Relaxed structures from a DFT study of Ge on Si's site next to Sn on Si's site in Si (Fd-3m)

They can include metastable forms, forms that only their symmetry keeps from distorting, and reference structures, such as a clean host or a free molecule. Many lattices were held, and may come from another functional. Learned potentials proposed many of the starting structures, and made any amorphous part.

A supercell with the defect (1 Ge, 214 Si and 1 Sn atoms), relaxed in r2SCAN:
216
Lattice="16.3327 0 0 0 0 16.3327 0 -16.3327 0" pbc="T T T"
Si 0.681 -15.651 0.681
Si 6.127 -15.65 0.681
Si 11.568 -15.651 0.681
Si 3.405 -12.929 0.68
Si 8.847 -12.93 0.68
Si 14.289 -12.929 0.681
Si 0.681 -10.207 0.682
Si 6.125 -10.208 0.681
Si 11.568 -10.208 0.68
Si 3.404 -7.487 0.682
Si 8.847 -7.486 0.681
Si 14.289 -7.489 0.681
Si 0.68 -4.765 0.681
Si 6.125 -4.766 0.681
Si 11.567 -4.766 0.68
Si 3.404 -2.042 0.681
Si 8.846 -2.042 0.682
Si 14.29 -2.042 0.681
Si 4.766 -14.289 2.039
Si 10.209 -14.289 2.041
Si 15.652 -14.289 2.04
Si 2.044 -11.562 2.035
Si 7.487 -11.568 2.041
Si 12.929 -11.569 2.041
Si 15.651 -8.853 2.035
Si 4.765 -8.846 2.042
Si 10.208 -8.847 2.041
Si 2.043 -6.126 2.04
Si 7.486 -6.126 2.042
Si 12.928 -6.127 2.039
Si 4.765 -3.403 2.04
Si 10.202 -3.405 2.035
Si 15.651 -3.404 2.04
Si 2.043 -0.679 2.039
Si 7.493 -0.678 2.035
Si 12.929 -0.679 2.04
Si 3.405 -15.65 3.399
Si 8.846 -15.65 3.4
Si 14.291 -15.652 3.402
Si 0.68 -12.915 3.388
Si 6.125 -12.929 3.402
Si 11.569 -12.93 3.402
Si 3.404 -10.207 3.402
Si 8.847 -10.208 3.402
Si 14.289 -10.208 3.4
Si 0.681 -7.502 3.387
Si 6.124 -7.485 3.403
Si 11.568 -7.487 3.402
Si 3.402 -4.763 3.403
Si 8.846 -4.766 3.402
Si 14.289 -4.766 3.398
Si 0.681 -2.042 3.398
Si 6.141 -2.042 3.387
Si 11.554 -2.041 3.388
Si 2.043 -14.267 4.739
Si 15.651 -6.151 4.737
Si 12.907 -3.403 4.739
Si 4.79 -0.679 4.737
Si 7.488 -14.289 4.761
Si 12.93 -14.291 4.763
Si 4.766 -11.567 4.761
Si 10.209 -11.569 4.762
Si 15.652 -11.565 4.759
Si 2.043 -8.848 4.762
Si 7.486 -8.846 4.762
Si 12.928 -8.848 4.761
Si 4.763 -6.124 4.764
Si 10.206 -6.126 4.761
Si 2.04 -3.401 4.761
Si 7.487 -3.403 4.762
Si 10.204 -0.68 4.759
Si 15.654 -0.682 4.76
Si 6.129 -15.65 6.122
Si 11.564 -15.652 6.12
Si 0.682 -15.619 6.091
Si 3.405 -12.926 6.123
Si 8.847 -12.929 6.123
Si 14.291 -12.925 6.121
Si 0.68 -10.208 6.123
Si 6.125 -10.207 6.123
Si 11.568 -10.208 6.123
Si 3.402 -7.486 6.125
Si 8.846 -7.487 6.123
Si 14.289 -7.49 6.122
Si 0.676 -4.8 6.089
Si 6.125 -4.763 6.125
Si 11.565 -4.766 6.123
Si 3.438 -2.038 6.089
Si 8.846 -2.042 6.123
Si 14.258 -2.044 6.091
Si 15.549 -3.508 7.38
Si 2.15 -0.575 7.378
Si 4.788 -14.267 7.484
Si 10.206 -14.289 7.484
Si 15.654 -14.282 7.481
Si 2.043 -11.567 7.484
Si 7.492 -11.562 7.483
Si 12.928 -11.566 7.484
Si 10.202 -8.852 7.483
Si 4.765 -8.848 7.485
Si 15.651 -8.848 7.484
Si 2.04 -6.127 7.487
Si 7.487 -6.125 7.485
Si 12.907 -6.148 7.485
Si 4.766 -3.401 7.487
Si 10.207 -3.403 7.484
Si 7.488 -0.679 7.484
Si 12.922 -0.681 7.48
Si 8.846 -15.651 8.847
Si 3.436 -15.619 8.845
Si 14.24 -15.601 8.827
Si 0.68 -12.926 8.847
Si 6.14 -12.915 8.847
Si 11.55 -12.911 8.846
Si 3.404 -10.208 8.847
Si 8.846 -10.207 8.846
Si 14.29 -10.208 8.847
Si 0.681 -7.49 8.847
Si 6.14 -7.502 8.846
Si 11.554 -7.501 8.847
Si 8.847 -4.765 8.847
Si 14.259 -4.797 8.846
Sn 0.702 -2.061 8.825
Si 6.129 -2.042 8.847
Si 11.565 -2.041 8.847
Si 3.438 -4.8 8.851
Si 2.047 -14.282 10.206
Si 7.487 -14.289 10.208
Si 12.902 -14.262 10.207
Si 4.768 -11.565 10.208
Si 10.199 -11.56 10.21
Si 15.651 -11.566 10.209
Si 7.492 -8.853 10.209
Si 2.044 -8.848 10.209
Si 12.929 -8.848 10.208
Si 4.79 -6.151 10.209
Si 10.204 -6.129 10.208
Si 15.654 -6.128 10.206
Si 7.488 -3.404 10.209
Si 12.921 -3.407 10.207
Si 4.767 -0.682 10.206
Si 10.206 -0.679 10.208
Si 2.148 -3.509 10.31
Ge 15.553 -0.582 10.307
Si 6.125 -15.652 11.569
Si 11.566 -15.651 11.57
Si 0.7 -15.601 11.62
Si 3.407 -12.925 11.57
Si 8.846 -12.929 11.571
Si 14.29 -12.927 11.57
Si 0.681 -10.208 11.57
Si 6.127 -10.208 11.571
Si 11.568 -10.208 11.571
Si 3.405 -7.49 11.571
Si 8.846 -7.488 11.571
Si 14.291 -7.487 11.569
Si 0.682 -4.797 11.601
Si 6.129 -4.767 11.571
Si 11.564 -4.768 11.57
Si 14.239 -2.063 11.621
Si 3.436 -2.044 11.602
Si 8.847 -2.042 11.571
Si 4.765 -14.291 12.93
Si 10.207 -14.29 12.931
Si 2.043 -11.566 12.932
Si 7.486 -11.569 12.931
Si 12.929 -11.568 12.931
Si 4.766 -8.848 12.932
Si 10.209 -8.847 12.931
Si 15.652 -8.848 12.931
Si 7.488 -6.127 12.932
Si 12.93 -6.125 12.93
Si 10.206 -3.403 12.932
Si 15.654 -3.407 12.939
Si 2.047 -0.681 12.938
Si 7.488 -0.679 12.931
Si 15.653 -14.262 12.958
Si 2.043 -6.148 12.953
Si 4.788 -3.403 12.953
Si 12.902 -0.681 12.958
Si 3.407 -15.652 14.296
Si 8.846 -15.651 14.292
Si 14.29 -15.651 14.294
Si 0.682 -12.911 14.31
Si 6.125 -12.93 14.291
Si 11.569 -12.93 14.291
Si 3.405 -10.208 14.293
Si 8.847 -10.208 14.292
Si 14.289 -10.208 14.292
Si 0.68 -7.501 14.306
Si 6.125 -7.487 14.292
Si 11.569 -7.486 14.291
Si 3.405 -4.766 14.295
Si 8.847 -4.766 14.293
Si 14.29 -4.768 14.296
Si 0.68 -2.041 14.296
Si 6.14 -2.041 14.306
Si 11.55 -2.043 14.31
Si 2.043 -14.289 15.654
Si 7.486 -14.289 15.651
Si 12.929 -14.289 15.653
Si 4.766 -11.569 15.651
Si 10.208 -11.569 15.652
Si 15.651 -11.56 15.661
Si 2.044 -8.852 15.658
Si 7.487 -8.847 15.652
Si 12.929 -8.847 15.651
Si 4.766 -6.126 15.654
Si 10.209 -6.126 15.651
Si 15.652 -6.129 15.656
Si 2.043 -3.403 15.653
Si 7.492 -3.405 15.658
Si 12.928 -3.403 15.654
Si 4.768 -0.68 15.656
Si 10.2 -0.678 15.661
Si 15.652 -0.679 15.654
